Relaxed structures from a DFT study of a Si dangling bond (backed by two O and one Si) near the interface of SiO2 on Si(001) (model 2)

They can include metastable forms and reference structures, such as a clean host or a free molecule. Learned potentials proposed many of the starting structures, and made any amorphous part.

A reaction's end (H7O84Si167, net moment 1 μB), relaxed in HSE06:
258
Lattice="12.1738 0 0 0 12.1738 0 0.0833 -0.0539 29.9199" pbc="T T T"
H 12.1 8.158 0.071
Si 9.048 6.938 0.232
Si 7.032 10.742 0.559
Si 4.108 5.251 0.686
O 7.837 7.921 0.693
Si 0.934 0.403 0.841
O 8.598 5.566 0.957
Si 10.054 3.005 1.117
O 3.895 6.8 1.089
Si 11.146 7.745 1.112
H 3.527 1.224 1.174
Si 4.915 1.752 1.249
Si 0.013 4.094 1.24
O 2.047 11.426 1.171
Si 10.913 11.636 1.288
O 2.99 9.098 1.906
Si 7.313 8.84 1.963
Si 6.155 0.047 2.231
Si 1.131 2.335 2.309
Si 8.736 4.587 2.26
Si 4.743 3.757 2.383
Si 3.546 7.652 2.434
Si 9.925 1.145 2.503
Si 12.047 6.065 2.482
Si 10.994 9.645 2.486
Si 2.517 10.56 2.473
Si 5.59 8.005 3.527
Si 6.739 4.269 3.553
Si 9.031 9.187 3.636
Si 4.359 11.493 3.628
Si 7.933 0.658 3.653
Si 2.959 3.003 3.686
Si 1.795 6.674 3.712
Si 10.273 5.457 3.841
Si 0.638 10.217 3.841
Si 11.65 1.812 3.888
Si 6.132 6.125 4.907
Si 3.681 1.163 4.98
Si 7.309 2.475 5.003
Si 4.942 9.716 5.032
Si 8.494 10.992 5.03
Si 2.393 4.836 5.055
Si 9.638 7.35 5.056
Si 0.051 12.103 5.136
Si 10.974 3.653 5.17
Si 1.225 8.425 5.178
Si 4.292 5.477 6.311
Si 1.898 0.561 6.419
Si 5.488 1.827 6.356
Si 9.113 3.032 6.433
Si 7.857 6.702 6.413
Si 11.503 7.886 6.438
Si 3.106 9.091 6.41
Si 6.708 10.359 6.415
Si 10.339 11.537 6.409
Si 0.621 4.27 6.491
Si 6.098 0.012 7.742
Si 4.884 3.659 7.717
Si 3.683 7.268 7.747
Si 9.742 1.192 7.762
Si 1.255 2.397 7.77
Si 8.503 4.872 7.768
Si 12.146 6.089 7.818
Si 7.281 8.528 7.773
Si 10.941 9.726 7.783
Si 2.486 10.919 7.774
Si 7.926 0.582 9.108
Si 11.588 1.777 9.113
Si 3.071 3.036 9.113
Si 6.689 4.249 9.124
Si 1.836 6.714 9.118
Si 5.466 7.915 9.132
Si 9.111 9.117 9.124
Si 0.625 10.331 9.111
Si 4.294 11.57 9.118
Si 10.323 5.461 9.152
Si 2.446 4.873 10.45
Si 3.671 1.202 10.486
Si 7.293 2.388 10.457
Si 10.951 3.6 10.454
Si 6.101 6.098 10.473
Si 9.73 7.315 10.487
Si 1.229 8.534 10.5
Si 4.872 9.756 10.485
Si 8.53 10.944 10.483
Si 12.197 12.133 10.5
Si 9.124 2.961 11.796
Si 0.607 4.25 11.778
Si 4.275 5.482 11.809
Si 7.913 6.728 11.845
Si 11.549 7.938 11.845
Si 6.699 10.368 11.83
Si 1.859 0.565 11.861
Si 5.49 1.788 11.855
Si 3.046 9.187 11.857
Si 10.369 11.499 11.858
Si 1.255 2.441 13.123
Si 8.505 4.819 13.078
Si 12.128 6.07 13.117
Si 3.687 7.336 13.13
Si 9.718 1.137 13.184
Si 4.912 3.655 13.158
Si 7.354 8.603 13.204
Si 6.037 12.125 13.25
Si 10.986 9.721 13.311
Si 2.428 10.945 13.332
Si 11.602 1.79 14.425
Si 10.277 5.42 14.444
Si 1.8 6.744 14.369
Si 3.093 3.032 14.475
Si 6.747 4.26 14.512
Si 5.52 7.961 14.49
Si 7.882 0.523 14.566
Si 9.138 9.167 14.684
Si 4.262 11.501 14.727
Si 0.604 10.344 14.756
Si 2.556 4.979 15.655
Si 7.404 2.433 15.834
Si 10.973 3.589 15.752
Si 6.362 6.203 15.784
Si 9.404 7.11 15.839
Si 3.673 1.282 15.942
Si 12.159 0.148 15.993
Si 1.153 8.346 15.973
Si 4.849 9.571 16.084
Si 8.498 10.998 16.118
O 7.876 6.646 16.404
Si 0.626 4.466 16.903
Si 4.233 6.034 16.989
Si 11.476 7.263 17.115
Si 10.111 0.279 17.217
Si 5.571 1.977 17.184
Si 9.354 2.596 17.162
Si 1.8 0.917 17.323
Si 3.215 8.214 17.273
O 12.128 5.829 17.538
Si 6.744 9.985 17.485
O 5.324 3.341 18.034
H 2.17 11.964 18.215
O 6.01 0.854 18.264
Si 1.474 3.009 18.482
O 9.123 3.347 18.627
O 11.295 7.966 18.558
Si 4.282 4.407 18.658
O 3.013 8.485 18.886
O 2.906 3.615 18.992
Si 6.028 11.598 19.004
O 10.011 10.151 19.086
Si 7.262 8.445 19.347
Si 10.529 11.655 19.368
O 8.81 7.912 19.517
O 6.276 7.155 19.556
Si 10.259 8.644 19.561
O 4.549 11.358 19.627
O 0.499 2.963 19.774
O 12.091 11.718 19.841
O 4.892 4.942 20.055
Si 8.912 3.179 20.228
O 7.088 11.655 20.234
O 7.921 1.938 20.499
Si 2.949 8.307 20.495
O 9.664 0.014 20.63
Si 5.384 6.35 20.663
O 2.35 0.013 20.806
O 10.334 2.863 20.918
O 1.452 7.899 20.943
Si 8.142 0.422 21.007
O 8.252 4.461 20.972
O 4.07 7.242 21.006
O 11.002 8.692 20.983
Si 3.672 11.253 20.973
Si 11.916 2.77 21.176
O 3.255 9.718 21.198
Si 0.772 12.12 21.169
Si 12.213 7.922 21.731
O 0.212 1.339 21.754
O 11.707 6.397 21.829
O 6.307 5.952 21.938
O 4.56 11.691 22.24
O 0.111 3.873 22.276
Si 7.348 4.752 22.299
O 0.634 11.004 22.299
H 7.959 0.291 22.454
H 8.792 8.351 22.607
O 6.595 3.381 22.74
H 8.118 8.238 22.901
Si 11.999 5.295 22.958
O 0.141 8.649 23.182
O 8.247 5.186 23.578
Si 12.227 10.222 23.567
O 1.14 5.778 23.738
Si 4.609 -0.009 23.776
O 4.981 1.553 23.752
O 10.712 10.739 23.811
O 10.804 5.294 24.026
Si 6.116 2.63 24.092
O 3.16 11.909 24.441
Si 9.418 4.781 24.626
O 5.72 11.38 24.63
O 7.334 1.862 24.846
O 9.555 3.172 24.763
O 8.209 10.631 24.807
O 0.972 10.51 24.872
O 3.225 5.22 25.029
O 5.597 6.352 24.967
O 6.327 8.869 24.98
Si 9.728 11.092 25.044
O 5.473 3.742 25.057
O 9.66 0.533 25.237
Si 1.643 5.402 25.209
Si 6.728 10.382 25.372
Si 8.835 1.91 25.461
Si 4.736 5.09 25.498
Si 2.387 10.985 25.507
O 0.968 3.981 25.639
Si 6.034 7.591 25.903
O 3.297 9.712 25.911
O 9.179 5.463 26.078
O 1.271 6.62 26.212
O 10.314 10.186 26.245
O 2.905 2.454 26.559
Si 1.376 2.911 26.791
O 7.355 7.23 26.756
O 0.445 1.563 26.855
O 4.835 7.899 26.938
O 2.141 11.767 26.894
O 8.77 2.209 27.043
O 6.657 10.537 26.999
O 4.735 5.136 27.113
H 3.616 2.62 27.184
Si 8.262 6.012 27.294
Si 3.719 8.992 27.305
O 12.016 8.504 27.514
Si 1.083 7.428 27.603
Si 11.129 9.876 27.591
Si 0.899 0.232 27.694
O 7.298 4.794 27.774
O 2.417 8.289 27.947
O 12.009 11.207 27.873
O 5.418 2.9 28.101
O 1.166 3.691 28.172
Si 5.763 4.49 28.16
O 5.483 0.277 28.298
O 4.418 10.034 28.342
Si 5.825 10.856 28.38
O 9.29 0.152 28.535
O 9.13 6.575 28.545
Si 8.868 1.713 28.56
O 0.906 6.276 28.744
O 10.008 9.789 28.781
Si 5.85 1.659 29.063
O 1.27 0.731 29.192
O 7.442 1.799 29.307
Si 1.302 4.792 29.322
O 9.852 2.65 29.43
O 5.473 5.114 29.611
Si 9.397 11.089 29.611
O 2.861 4.744 29.803

A reaction's end (H7O84Si167, net moment 1 μB), relaxed in HSE06:
258
Lattice="12.1738 0 0 0 12.1738 0 0.0833 -0.0539 29.9199" pbc="T T T"
H 12.101 8.158 0.073
Si 9.049 6.939 0.232
Si 7.032 10.742 0.557
Si 4.109 5.251 0.687
O 7.837 7.921 0.694
Si 0.935 0.402 0.84
O 8.6 5.567 0.956
Si 10.055 3.005 1.113
O 3.894 6.799 1.091
Si 11.147 7.745 1.113
H 3.529 1.224 1.173
Si 4.916 1.752 1.249
Si 0.014 4.095 1.24
O 2.048 11.426 1.173
Si 10.914 11.636 1.287
O 2.99 9.098 1.909
Si 7.314 8.841 1.963
Si 6.156 0.046 2.232
Si 1.132 2.335 2.309
Si 8.737 4.586 2.259
Si 4.744 3.757 2.384
Si 3.547 7.651 2.436
Si 9.925 1.145 2.502
Si 12.048 6.064 2.484
Si 10.995 9.646 2.486
Si 2.517 10.56 2.475
Si 5.591 8.005 3.529
Si 6.741 4.269 3.554
Si 9.032 9.186 3.637
Si 4.36 11.492 3.629
Si 7.934 0.657 3.652
Si 2.96 3.002 3.687
Si 1.796 6.674 3.715
Si 10.274 5.455 3.842
Si 0.638 10.216 3.843
Si 11.651 1.811 3.888
Si 6.133 6.125 4.908
Si 3.682 1.162 4.981
Si 7.311 2.474 5.003
Si 4.943 9.715 5.034
Si 8.495 10.991 5.031
Si 2.394 4.835 5.057
Si 9.639 7.349 5.057
Si 0.051 12.103 5.137
Si 10.976 3.652 5.17
Si 1.225 8.424 5.18
Si 4.293 5.476 6.312
Si 1.899 0.56 6.421
Si 5.489 1.826 6.357
Si 9.116 3.029 6.434
Si 7.859 6.7 6.414
Si 11.503 7.883 6.44
Si 3.106 9.09 6.412
Si 6.709 10.358 6.416
Si 10.34 11.536 6.41
Si 0.622 4.268 6.492
Si 6.099 0.011 7.743
Si 4.886 3.657 7.718
Si 3.684 7.267 7.748
Si 9.744 1.189 7.765
Si 1.256 2.395 7.772
Si 8.505 4.87 7.768
Si 12.146 6.086 7.821
Si 7.283 8.528 7.774
Si 10.942 9.725 7.785
Si 2.487 10.918 7.776
Si 7.926 0.58 9.111
Si 11.591 1.774 9.116
Si 3.073 3.034 9.114
Si 6.692 4.245 9.125
Si 1.837 6.712 9.12
Si 5.468 7.913 9.132
Si 9.113 9.116 9.125
Si 0.626 10.329 9.113
Si 4.296 11.569 9.12
Si 10.323 5.457 9.155
Si 3.673 1.201 10.489
Si 7.294 2.385 10.461
Si 10.95 3.594 10.457
Si 2.447 4.871 10.451
Si 6.105 6.096 10.472
Si 9.731 7.313 10.487
Si 1.231 8.532 10.502
Si 4.874 9.754 10.486
Si 8.532 10.943 10.486
Si 12.2 12.13 10.505
Si 9.124 2.953 11.803
Si 0.606 4.246 11.777
Si 4.28 5.479 11.807
Si 7.915 6.726 11.846
Si 11.55 7.936 11.846
Si 6.7 10.366 11.833
Si 1.865 0.561 11.866
Si 5.491 1.786 11.86
Si 3.049 9.184 11.858
Si 10.37 11.498 11.862
Si 1.253 2.438 13.124
Si 8.507 4.816 13.076
Si 12.128 6.065 13.116
Si 3.695 7.333 13.127
Si 9.717 1.129 13.198
Si 4.911 3.654 13.161
Si 7.356 8.6 13.205
Si 10.987 9.719 13.313
Si 2.436 10.941 13.338
Si 6.038 12.122 13.254
Si 11.604 1.789 14.432
Si 10.277 5.416 14.445
Si 1.807 6.736 14.358
Si 3.087 3.034 14.477
Si 6.75 4.258 14.511
Si 5.524 7.959 14.494
Si 7.878 0.509 14.583
Si 9.139 9.164 14.686
Si 4.271 11.496 14.738
Si 0.607 10.344 14.754
Si 2.551 4.979 15.662
Si 7.405 2.432 15.834
Si 10.976 3.591 15.759
Si 6.365 6.2 15.786
Si 9.407 7.107 15.839
Si 3.668 1.283 15.939
Si 12.159 0.144 15.998
Si 1.166 8.342 15.952
Si 4.865 9.563 16.101
Si 8.493 10.98 16.142
O 7.877 6.65 16.404
Si 0.618 4.481 16.919
Si 4.234 6.031 16.99
Si 11.489 7.281 17.096
Si 10.111 0.27 17.224
Si 5.565 1.984 17.173
Si 9.355 2.594 17.165
Si 1.797 0.923 17.324
Si 3.216 8.211 17.267
Si 6.75 9.961 17.528
O 12.121 5.846 17.557
O 5.323 3.339 18.037
O 6.004 0.847 18.237
H 2.167 11.976 18.222
Si 1.47 3.015 18.488
O 11.336 8.066 18.498
O 9.13 3.357 18.625
Si 4.282 4.407 18.662
O 3.001 8.491 18.876
O 2.905 3.615 18.994
Si 6.021 11.61 19.006
O 9.944 10.162 19.144
Si 7.292 8.403 19.339
O 8.844 7.862 19.41
Si 10.507 11.657 19.383
O 6.271 7.133 19.493
Si 10.261 8.64 19.53
O 4.541 11.368 19.625
O 0.504 2.959 19.785
O 12.072 11.701 19.845
O 4.891 4.941 20.059
Si 8.916 3.202 20.227
O 7.073 11.701 20.238
O 7.91 1.976 20.501
Si 2.948 8.309 20.485
H 7.073 9.226 20.549
O 9.654 0.06 20.633
Si 5.396 6.359 20.635
O 2.337 0.015 20.8
O 10.335 2.884 20.92
O 1.457 7.886 20.941
Si 8.13 0.461 21.011
O 8.262 4.488 20.97
O 4.087 7.257 20.982
O 10.999 8.652 20.954
Si 3.66 11.258 20.969
Si 11.915 2.766 21.183
O 3.245 9.722 21.188
Si 0.76 12.112 21.166
Si 12.211 7.904 21.718
O 0.193 1.327 21.753
O 11.718 6.374 21.821
O 6.323 5.98 21.915
O 4.547 11.693 22.237
O 0.119 3.856 22.294
Si 7.352 4.775 22.293
O 0.634 10.994 22.296
H 7.948 0.327 22.457
O 6.592 3.408 22.737
H 8.539 8.248 22.803
Si 12.006 5.284 22.962
O 0.128 8.638 23.166
O 8.251 5.203 23.576
Si 12.226 10.209 23.561
O 4.985 1.558 23.736
O 1.144 5.776 23.74
Si 4.609 -0.003 23.771
O 10.714 10.735 23.811
O 10.808 5.295 24.027
Si 6.116 2.64 24.082
O 3.162 11.916 24.444
Si 9.419 4.788 24.624
O 5.724 11.387 24.621
O 7.333 1.869 24.834
O 9.552 3.178 24.761
O 8.211 10.626 24.8
O 0.979 10.494 24.862
O 3.227 5.224 25.035
O 5.601 6.351 24.967
O 6.322 8.873 24.978
Si 9.728 11.092 25.041
O 5.468 3.741 25.058
O 9.656 0.535 25.23
Si 1.644 5.402 25.212
Si 6.727 10.385 25.366
Si 8.833 1.914 25.455
Si 4.738 5.092 25.5
Si 2.388 10.982 25.501
O 0.971 3.98 25.642
Si 6.035 7.593 25.9
O 3.304 9.714 25.906
O 9.181 5.468 26.078
O 1.268 6.621 26.214
O 10.313 10.191 26.245
O 2.904 2.447 26.57
Si 1.376 2.911 26.795
O 7.357 7.235 26.754
O 0.444 1.563 26.857
O 4.836 7.898 26.936
O 2.134 11.761 26.888
O 8.767 2.207 27.039
O 6.658 10.544 26.993
O 4.738 5.138 27.115
H 3.617 2.629 27.187
Si 8.264 6.016 27.293
Si 3.722 8.993 27.301
O 12.015 8.506 27.515
Si 1.084 7.431 27.603
Si 11.127 9.878 27.592
Si 0.898 0.231 27.694
O 7.3 4.798 27.775
O 2.417 8.293 27.943
O 12.006 11.209 27.876
O 5.421 2.904 28.103
O 1.164 3.694 28.175
Si 5.766 4.494 28.162
O 5.483 0.28 28.299
O 4.42 10.034 28.339
Si 5.827 10.859 28.376
O 9.29 0.153 28.534
O 9.131 6.579 28.545
Si 8.868 1.714 28.557
O 0.91 6.279 28.746
O 10.006 9.789 28.78
Si 5.851 1.661 29.063
O 1.274 0.728 29.191
O 7.444 1.8 29.307
Si 1.304 4.795 29.323
O 9.853 2.651 29.427
O 5.476 5.116 29.613
Si 9.397 11.09 29.611
O 2.863 4.743 29.803
